Relaxed structures: AgHg2AlS4

Films of AgHg2AlS4 with (100) faces were cut to different thicknesses. Each has the bulk's composition, and bare surfaces. Indices refer to the conventional cell of the ordered crystal (I-42m). On the tetragonal axes of the simpler crystal in which Al and Ag aren't told apart, (100) is of the type {110}. The in-plane lattice was held at the bulk's, and all atoms relaxed.

The (100) surface of AgHg2AlS4 (I-42m), 5.8 Å film, relaxed in HSE06:
16
Lattice="5.8432 0 0 0 11.0664 0 0 0 18.5472" pbc="T T F"
S 1.84 1.387 6.23
S 4.003 9.679 6.23
Al 2.922 0 7.614
Hg 0.017 1.756 7.603
Hg 5.826 9.311 7.603
Ag 2.922 5.533 8.482
S 4.054 1.368 9.118
S 1.789 9.698 9.118
S 1.133 4.165 9.429
S 4.711 6.901 9.429
Ag 0 0 10.065
Hg 2.939 3.778 10.944
Al 0 5.533 10.934
Hg 2.904 7.289 10.944
S 4.762 4.146 12.317
S 1.081 6.92 12.317

The (100) surface of AgHg2AlS4 (I-42m), 5.8 Å film, relaxed in PBEsol:
16
Lattice="5.7511 0 0 0 11.0894 0 0 0 18.5472" pbc="T T F"
S 1.8 1.366 6.341
S 3.951 9.724 6.341
Al 2.876 0 7.748
Hg 0.016 1.764 7.758
Hg 5.735 9.325 7.758
Ag 2.876 5.545 8.47
S 3.965 1.374 9.295
S 1.09 4.171 9.253
S 4.661 6.919 9.253
S 1.786 9.715 9.295
Ag 0 0 10.077
Hg 2.892 3.78 10.789
Al 0 5.545 10.799
Hg 2.859 7.309 10.789
S 4.675 4.179 12.206
S 1.076 6.91 12.206

The (100) surface of AgHg2AlS4 (I-42m), 5.8 Å film, relaxed in r2SCAN:
16
Lattice="5.8364 0 0 0 11.0571 0 0 0 18.5472" pbc="T T F"
S 1.829 1.371 6.274
S 4.008 9.686 6.274
Al 2.918 0 7.665
Hg 0.012 1.756 7.662
Hg 5.824 9.301 7.662
Ag 2.918 5.529 8.494
S 4.029 1.373 9.185
S 1.807 9.684 9.185
S 1.111 4.155 9.362
S 4.725 6.902 9.362
Ag 0 0 10.053
Hg 2.931 3.773 10.885
Al 0 5.529 10.882
Hg 2.906 7.284 10.885
S 4.747 4.158 12.273
S 1.089 6.899 12.273

The (100) surface of AgHg2AlS4 (I-42m), 8.6 Å film, relaxed in HSE06:
24
Lattice="5.8432 0 0 0 11.0664 0 0 0 21.4228" pbc="T T F"
S 1.867 1.414 6.278
S 3.976 9.652 6.278
Al 2.922 0 7.629
Hg 0.085 1.759 7.706
Hg 5.758 9.307 7.706
Ag 2.922 5.533 8.688
S 4.139 1.249 9.172
S 1.704 9.818 9.172
S 1.113 4.134 9.307
S 4.73 6.933 9.307
Ag 0 0 10.711
Hg 2.922 3.09 10.711
Al 0 5.533 10.711
Hg 2.922 7.977 10.711
S 4.73 4.134 12.115
S 1.113 6.933 12.115
S 1.704 1.249 12.251
S 4.139 9.818 12.251
Ag 2.922 5.533 12.735
Hg 5.758 1.759 13.717
Hg 0.085 9.307 13.717
Al 2.922 0 13.794
S 3.976 1.414 15.144
S 1.867 9.652 15.144

The (100) surface of AgHg2AlS4 (I-42m), 8.6 Å film, relaxed in PBEsol:
24
Lattice="5.7511 0 0 0 11.0894 0 0 0 21.4228" pbc="T T F"
S 1.844 1.418 6.331
S 3.907 9.671 6.331
Al 2.876 0 7.697
Hg 0.093 1.737 7.79
Hg 5.658 9.352 7.79
Ag 2.876 5.545 8.868
S 4.071 1.251 9.268
S 1.069 4.134 9.271
S 4.682 6.955 9.271
S 1.68 9.838 9.268
Ag 0 0 10.711
Hg 2.876 3.13 10.711
Al 0 5.545 10.711
Hg 2.876 7.959 10.711
S 1.68 1.251 12.155
S 4.682 4.134 12.152
S 1.069 6.955 12.152
S 4.071 9.838 12.155
Ag 2.876 5.545 12.555
Hg 5.658 1.737 13.632
Hg 0.093 9.352 13.632
Al 2.876 0 13.726
S 3.907 1.418 15.092
S 1.844 9.671 15.092

The (100) surface of AgHg2AlS4 (I-42m), 8.6 Å film, relaxed in r2SCAN:
24
Lattice="5.8364 0 0 0 11.0571 0 0 0 21.4228" pbc="T T F"
S 1.865 1.408 6.29
S 3.972 9.649 6.29
Al 2.918 0 7.648
Hg 0.082 1.735 7.724
Hg 5.755 9.322 7.724
Ag 2.918 5.529 8.772
S 4.127 1.247 9.199
S 1.709 9.81 9.199
S 1.089 4.13 9.287
S 4.747 6.927 9.287
Ag 0 0 10.711
Hg 2.918 3.122 10.711
Al 0 5.529 10.711
Hg 2.918 7.935 10.711
S 4.747 4.13 12.135
S 1.089 6.927 12.135
S 1.709 1.247 12.223
S 4.127 9.81 12.223
Ag 2.918 5.529 12.651
Hg 5.755 1.735 13.699
Hg 0.082 9.322 13.699
Al 2.918 0 13.775
S 3.972 1.408 15.133
S 1.865 9.649 15.133

The (100) surface of AgHg2AlS4 (I-42m), 11.5 Å film, relaxed in HSE06:
32
Lattice="5.8432 0 0 0 11.0664 0 0 0 24.2984" pbc="T T F"
S 1.869 1.419 6.237
S 3.974 9.648 6.237
Al 2.922 0 7.584
Hg 0.087 1.768 7.663
Hg 5.756 9.298 7.663
Ag 2.922 5.533 8.779
S 4.143 1.241 9.128
S 1.7 9.825 9.128
S 1.086 4.129 9.303
S 4.757 6.937 9.303
Ag 0 0 10.669
Hg 2.846 2.971 10.694
Al 0 5.533 10.703
Hg 2.997 8.095 10.694
S 4.53 4.262 12.063
S 1.313 6.805 12.063
S 1.608 1.271 12.235
S 4.235 9.795 12.235
Al 2.922 0 13.595
Hg 5.768 2.562 13.605
Ag 2.922 5.533 13.63
Hg 0.075 8.504 13.605
S 4.008 1.404 14.995
S 1.835 9.662 14.995
S 1.221 4.292 15.17
S 4.622 6.774 15.17
Ag 0 0 15.52
Hg 3.009 3.765 16.635
Hg 2.835 7.301 16.635
Al 0 5.533 16.715
S 4.791 4.115 18.062
S 1.053 6.952 18.062

The (100) surface of AgHg2AlS4 (I-42m), 11.5 Å film, relaxed in PBEsol:
32
Lattice="5.7511 0 0 0 11.0894 0 0 0 24.2984" pbc="T T F"
S 1.851 1.433 6.301
S 3.901 9.656 6.301
Al 2.876 0 7.656
Hg 0.101 1.749 7.765
Hg 5.65 9.341 7.765
Ag 2.876 5.545 8.994
S 4.076 1.238 9.231
S 1.675 9.851 9.231
S 1.042 4.135 9.307
S 4.709 6.955 9.307
Ag 0 0 10.668
Hg 2.812 3.011 10.704
Al 0 5.545 10.746
Hg 2.939 8.078 10.704
S 4.443 4.275 12.124
S 1.308 6.814 12.124
S 1.568 1.27 12.174
S 4.183 9.82 12.174
Al 2.876 0 13.552
Hg 5.688 2.533 13.595
Ag 2.876 5.545 13.63
Hg 0.063 8.556 13.595
S 3.918 1.41 14.992
S 1.834 9.679 14.992
S 1.2 4.307 15.067
S 4.551 6.783 15.067
Ag 0 0 15.304
Hg 2.977 3.796 16.534
Hg 2.774 7.293 16.534
Al 0 5.545 16.642
S 4.726 4.112 17.997
S 1.025 6.978 17.997

The (100) surface of AgHg2AlS4 (I-42m), 11.5 Å film, relaxed in r2SCAN:
32
Lattice="5.8364 0 0 0 11.0571 0 0 0 24.2984" pbc="T T F"
S 1.865 1.412 6.241
S 3.971 9.645 6.241
Al 2.918 0 7.595
Hg 0.085 1.745 7.677
Hg 5.752 9.312 7.677
Ag 2.918 5.529 8.875
S 4.127 1.246 9.147
S 1.71 9.811 9.147
S 1.062 4.125 9.298
S 4.775 6.932 9.298
Ag 0 0 10.635
Hg 2.851 3.014 10.701
Al 0 5.529 10.718
Hg 2.985 8.043 10.701
S 4.527 4.274 12.096
S 1.309 6.783 12.096
S 1.609 1.255 12.203
S 4.227 9.802 12.203
Al 2.918 0 13.581
Hg 5.769 2.515 13.598
Hg 0.067 8.542 13.598
Ag 2.918 5.529 13.664
S 3.98 1.403 15.001
S 1.857 9.654 15.001
S 1.208 4.282 15.152
S 4.628 6.775 15.152
Ag 0 0 15.423
Hg 3.003 3.784 16.622
Hg 2.834 7.273 16.622
Al 0 5.529 16.703
S 4.784 4.116 18.057
S 1.053 6.941 18.057

The (100) surface of AgHg2AlS4 (I-42m), 14.4 Å film, relaxed in HSE06:
40
Lattice="5.8432 0 0 0 11.0664 0 0 0 27.1739" pbc="T T F"
S 1.879 1.43 6.227
S 3.964 9.637 6.227
Al 2.922 0 7.568
Hg 0.095 1.769 7.655
Hg 5.748 9.298 7.655
Ag 2.922 5.533 8.75
S 4.158 1.218 9.121
S 1.685 9.848 9.121
S 1.089 4.125 9.269
S 4.754 6.942 9.269
Hg 2.847 2.94 10.648
Hg 2.996 8.127 10.648
Ag 0 0 10.72
Al 0 5.533 10.663
S 4.519 4.269 12.014
S 1.324 6.797 12.014
S 1.625 1.288 12.245
S 4.218 9.778 12.245
Al 2.922 0 13.587
Hg 0 2.707 13.587
Ag 2.922 5.533 13.587
Hg 0 8.359 13.587
S 4.218 1.288 14.929
S 1.625 9.778 14.929
S 1.324 4.269 15.16
S 4.519 6.797 15.16
Ag 0 0 16.454
Hg 2.996 2.94 16.526
Al 0 5.533 16.511
Hg 2.847 8.127 16.526
S 4.754 4.125 17.905
S 1.089 6.942 17.905
S 1.685 1.218 18.053
S 4.158 9.848 18.053
Ag 2.922 5.533 18.424
Hg 5.748 1.769 19.519
Hg 0.095 9.298 19.519
Al 2.922 0 19.605
S 3.964 1.43 20.947
S 1.879 9.637 20.947

The (100) surface of AgHg2AlS4 (I-42m), 14.4 Å film, relaxed in PBEsol:
40
Lattice="5.7511 0 0 0 11.0894 0 0 0 27.1739" pbc="T T F"
S 1.866 1.446 6.322
S 3.885 9.643 6.322
Al 2.876 0 7.674
Hg 0.109 1.746 7.782
Hg 5.642 9.344 7.782
Ag 2.876 5.545 8.974
S 4.099 1.204 9.258
S 1.046 4.129 9.281
S 4.705 6.96 9.281
S 1.652 9.886 9.258
Hg 2.802 2.972 10.671
Al 0 5.545 10.71
Hg 2.949 8.118 10.671
Ag 0 0 10.778
S 4.424 4.29 12.074
S 1.327 6.799 12.074
S 1.585 1.291 12.231
S 4.166 9.798 12.231
Al 2.876 0 13.587
Hg 0 2.703 13.587
Ag 2.876 5.545 13.587
Hg 0 8.387 13.587
S 4.166 1.291 14.943
S 1.585 9.798 14.943
S 1.327 4.29 15.1
S 4.424 6.799 15.1
Ag 0 0 16.396
Hg 2.949 2.972 16.503
Al 0 5.545 16.463
Hg 2.802 8.118 16.503
S 1.652 1.204 17.916
S 4.705 4.129 17.893
S 1.046 6.96 17.893
S 4.099 9.886 17.916
Ag 2.876 5.545 18.2
Hg 5.642 1.746 19.392
Hg 0.109 9.344 19.392
Al 2.876 0 19.5
S 3.885 1.446 20.852
S 1.866 9.643 20.852

The (100) surface of AgHg2AlS4 (I-42m), 14.4 Å film, relaxed in r2SCAN:
40
Lattice="5.8364 0 0 0 11.0571 0 0 0 27.1739" pbc="T T F"
S 1.881 1.429 6.239
S 3.955 9.628 6.239
Al 2.918 0 7.587
Hg 0.095 1.744 7.674
Hg 5.742 9.313 7.674
Ag 2.918 5.529 8.841
S 4.149 1.212 9.148
S 1.687 9.845 9.148
S 1.065 4.123 9.255
S 4.772 6.934 9.255
Hg 2.844 2.97 10.644
Hg 2.992 8.087 10.644
Ag 0 0 10.721
Al 0 5.529 10.67
S 4.514 4.277 12.032
S 1.322 6.78 12.032
S 1.627 1.278 12.232
S 4.209 9.779 12.232
Al 2.918 0 13.587
Hg 0 2.673 13.587
Ag 2.918 5.529 13.587
Hg 0 8.384 13.587
S 4.209 1.278 14.942
S 1.627 9.779 14.942
S 1.322 4.277 15.142
S 4.514 6.78 15.142
Ag 0 0 16.453
Hg 2.992 2.97 16.53
Al 0 5.529 16.504
Hg 2.844 8.087 16.53
S 4.772 4.123 17.918
S 1.065 6.934 17.918
S 1.687 1.212 18.026
S 4.149 9.845 18.026
Ag 2.918 5.529 18.333
Hg 5.742 1.744 19.5
Hg 0.095 9.313 19.5
Al 2.918 0 19.587
S 3.955 1.429 20.935
S 1.881 9.628 20.935
